Relaxed point defects in Sr2RhO3 (Immm)

Each is one defect in a periodic cell, named by the atoms that it adds and removes. Nearby atoms may have rearranged, and its site needn't be the most stable one. Unless it was free, the lattice is the bulk crystal's, which may come from another functional.

One interstitial Si atom (O36Rh12SiSr24, net moment 4 μB), relaxed in r2SCAN with the lattice free:
73
Lattice="-5.4553 -1.943 6.4622 -5.4553 1.943 -6.4622 0 -19.5444 12.8919" pbc="T T T"
O -3.635 -0.057 -2.067
O -7.222 0.061 -2.086
Sr -5.435 -1.893 -1.892
Rh -7.447 -3.88 -0.06
Rh -3.635 -3.949 -0.049
O -7.22 -1.915 0.016
O -3.635 -1.962 0.156
Sr -5.756 -5.838 1.493
Sr -5.537 -9.947 1.864
Sr -9.09 -1.919 1.921
Sr -5.52 -1.878 1.9
Sr -1.75 -1.878 1.9
O -7.285 -3.928 2.013
O -7.285 -7.8 2.053
O -3.635 -7.123 2.343
O -3.635 -4.411 2.32
Si -3.635 -5.761 3.283
O -5.007 -5.745 4.176
O -2.263 -5.745 4.176
O -5.494 -9.902 4.303
O -5.453 -13.711 4.374
O -9.09 -5.751 4.382
O -5.503 -1.883 4.376
Sr -7.248 -7.914 4.463
Sr -7.281 -11.786 4.582
Sr -3.635 -11.845 4.555
Sr -3.635 -8.303 4.606
Sr -7.29 -3.836 4.57
Sr -3.635 -3.425 4.839
O -9.09 -7.811 6.151
O -5.33 -7.824 6.216
O -1.94 -7.824 6.216
Rh -5.446 -9.83 6.411
Rh -1.823 -9.83 6.411
Rh -9.09 -9.727 6.44
Rh -5.278 -5.823 6.402
Rh -5.499 -17.55 6.468
O -5.463 -15.628 6.466
Rh -5.447 -13.715 6.46
O -5.439 -11.781 6.488
O -1.831 -11.781 6.488
O -5.505 -3.858 6.478
O -9.09 -11.729 6.634
Sr -6.969 -7.782 7.955
Sr -7.188 -11.89 8.327
Sr -3.635 -11.771 8.343
Sr -3.635 -7.824 8.317
Sr -7.272 -15.65 8.373
Sr -3.635 -15.638 8.375
O -5.462 -17.594 8.545
O -5.44 -9.743 8.515
O -5.44 -5.871 8.476
O -9.09 -13.736 8.557
O -5.441 -13.708 8.554
O -1.828 -13.708 8.554
O -7.272 -15.654 10.836
O -7.231 -11.845 10.765
O -3.635 -15.618 10.853
O -3.635 -11.806 10.871
Sr -5.477 -9.857 10.925
Sr -5.453 -17.572 11.009
Sr -1.817 -17.572 11.009
Sr -9.09 -17.517 11.006
Sr -5.444 -13.729 11.044
Rh -7.226 -19.493 12.93
Rh -3.635 -19.537 12.927
O -7.262 -17.571 12.929
O -3.635 -17.596 12.893
Rh -7.278 -15.658 12.923
Rh -3.635 -15.654 12.94
Sr -5.453 -17.593 14.835
O -7.263 -19.537 15.007
O -3.635 -19.525 15.008
